Relaxed structures: LaLu3O6

Biaxial strain was applied to LaLu3O6 in the (100) plane. Positive strain is tensile. Indices refer to the conventional cell of the ordered crystal (Pmn21). The atoms and the rest of the lattice relaxed, so that the only stress is the imposed one.

LaLu3O6 (Pmn21), -1% biaxial strain in the (100) plane, relaxed in r2SCAN:
{"group": "Pmn2_1", "cell": {"a": 3.321, "b": 5.906, "c": 13.025}, "sites": [["La", "2a", 0, 0.4245, 0.6977], ["Lu", "2a", 0, 0.0207, 0.0508], ["Lu", "2a", 0, 0.5029, 0.4496], ["Lu", "2a", 0, 0.936, 0.8136], ["O", "2a", 0, 0.0992, 0.4393], ["O", "2a", 0, 0.2797, 0.8934], ["O", "2a", 0, 0.3626, 0.2884], ["O", "2a", 0, 0.6277, 0.0538], ["O", "2a", 0, 0.764, 0.5938], ["O", "2a", 0, 0.904, 0.2196]]}

LaLu3O6 (Pmn21), -1% biaxial strain in the (100) plane, relaxed in PBEsol:
{"group": "Pmn2_1", "cell": {"a": 3.308, "b": 5.87, "c": 12.921}, "sites": [["La", "2a", 0, 0.4226, 0.698], ["Lu", "2a", 0, 0.0205, 0.0506], ["Lu", "2a", 0, 0.5034, 0.4496], ["Lu", "2a", 0, 0.9333, 0.8125], ["O", "2a", 0, 0.1001, 0.439], ["O", "2a", 0, 0.2784, 0.8933], ["O", "2a", 0, 0.3636, 0.2879], ["O", "2a", 0, 0.627, 0.0543], ["O", "2a", 0, 0.7641, 0.595], ["O", "2a", 0, 0.9032, 0.2196]]}

LaLu3O6 (Pmn21), +1% biaxial strain in the (100) plane, relaxed in r2SCAN:
{"group": "Pmn2_1", "cell": {"a": 3.281, "b": 6.025, "c": 13.288}, "sites": [["La", "2a", 0, 0.4341, 0.6979], ["Lu", "2a", 0, 0.018, 0.0531], ["Lu", "2a", 0, 0.4991, 0.4493], ["Lu", "2a", 0, 0.9473, 0.8165], ["O", "2a", 0, 0.0933, 0.4398], ["O", "2a", 0, 0.2895, 0.8907], ["O", "2a", 0, 0.3528, 0.2893], ["O", "2a", 0, 0.6293, 0.0546], ["O", "2a", 0, 0.7618, 0.5897], ["O", "2a", 0, 0.8994, 0.2192]]}

LaLu3O6 (Pmn21), +1% biaxial strain in the (100) plane, relaxed in PBEsol:
{"group": "Pmn2_1", "cell": {"a": 3.266, "b": 5.988, "c": 13.182}, "sites": [["La", "2a", 0, 0.4319, 0.6982], ["Lu", "2a", 0, 0.0183, 0.053], ["Lu", "2a", 0, 0.4994, 0.4494], ["Lu", "2a", 0, 0.9445, 0.8156], ["O", "2a", 0, 0.0943, 0.4395], ["O", "2a", 0, 0.2881, 0.8906], ["O", "2a", 0, 0.3536, 0.2888], ["O", "2a", 0, 0.6289, 0.0552], ["O", "2a", 0, 0.761, 0.5906], ["O", "2a", 0, 0.8989, 0.2192]]}

LaLu3O6 (Pmn21), +2% biaxial strain in the (100) plane, relaxed in r2SCAN:
{"group": "Pmn2_1", "cell": {"a": 3.263, "b": 6.085, "c": 13.42}, "sites": [["La", "2a", 0, 0.4398, 0.698], ["Lu", "2a", 0, 0.0155, 0.0547], ["Lu", "2a", 0, 0.4972, 0.4488], ["Lu", "2a", 0, 0.9536, 0.8178], ["O", "2a", 0, 0.09, 0.4401], ["O", "2a", 0, 0.2956, 0.8886], ["O", "2a", 0, 0.3473, 0.2896], ["O", "2a", 0, 0.6291, 0.0548], ["O", "2a", 0, 0.7624, 0.5883], ["O", "2a", 0, 0.8962, 0.2191]]}

LaLu3O6 (Pmn21), +2% biaxial strain in the (100) plane, relaxed in PBEsol:
{"group": "Pmn2_1", "cell": {"a": 3.248, "b": 6.048, "c": 13.313}, "sites": [["La", "2a", 0, 0.4376, 0.6983], ["Lu", "2a", 0, 0.016, 0.0547], ["Lu", "2a", 0, 0.4974, 0.4489], ["Lu", "2a", 0, 0.9509, 0.817], ["O", "2a", 0, 0.0909, 0.44], ["O", "2a", 0, 0.2944, 0.8884], ["O", "2a", 0, 0.3479, 0.2892], ["O", "2a", 0, 0.6287, 0.0555], ["O", "2a", 0, 0.7613, 0.5889], ["O", "2a", 0, 0.8958, 0.2191]]}

LaLu3O6 (Pmn21), +2% biaxial strain in the (100) plane, other dimensions held, relaxed in r2SCAN:
{"group": "Pmn2_1", "cell": {"a": 3.3, "b": 6.085, "c": 13.42}, "sites": [["La", "2a", 0, 0.4404, 0.6978], ["Lu", "2a", 0, 0.0155, 0.0548], ["Lu", "2a", 0, 0.4975, 0.4486], ["Lu", "2a", 0, 0.9548, 0.8179], ["O", "2a", 0, 0.091, 0.4399], ["O", "2a", 0, 0.2948, 0.8892], ["O", "2a", 0, 0.3505, 0.2892], ["O", "2a", 0, 0.6284, 0.0543], ["O", "2a", 0, 0.7644, 0.5887], ["O", "2a", 0, 0.8964, 0.2195]]}

LaLu3O6 (Pmn21), +2% biaxial strain in the (100) plane, other dimensions held, relaxed in PBEsol:
{"group": "Pmn2_1", "cell": {"a": 3.286, "b": 6.048, "c": 13.313}, "sites": [["La", "2a", 0, 0.4384, 0.6981], ["Lu", "2a", 0, 0.0158, 0.0548], ["Lu", "2a", 0, 0.4978, 0.4486], ["Lu", "2a", 0, 0.9521, 0.8171], ["O", "2a", 0, 0.092, 0.4398], ["O", "2a", 0, 0.2937, 0.889], ["O", "2a", 0, 0.351, 0.2887], ["O", "2a", 0, 0.6279, 0.0551], ["O", "2a", 0, 0.7635, 0.5893], ["O", "2a", 0, 0.896, 0.2195]]}
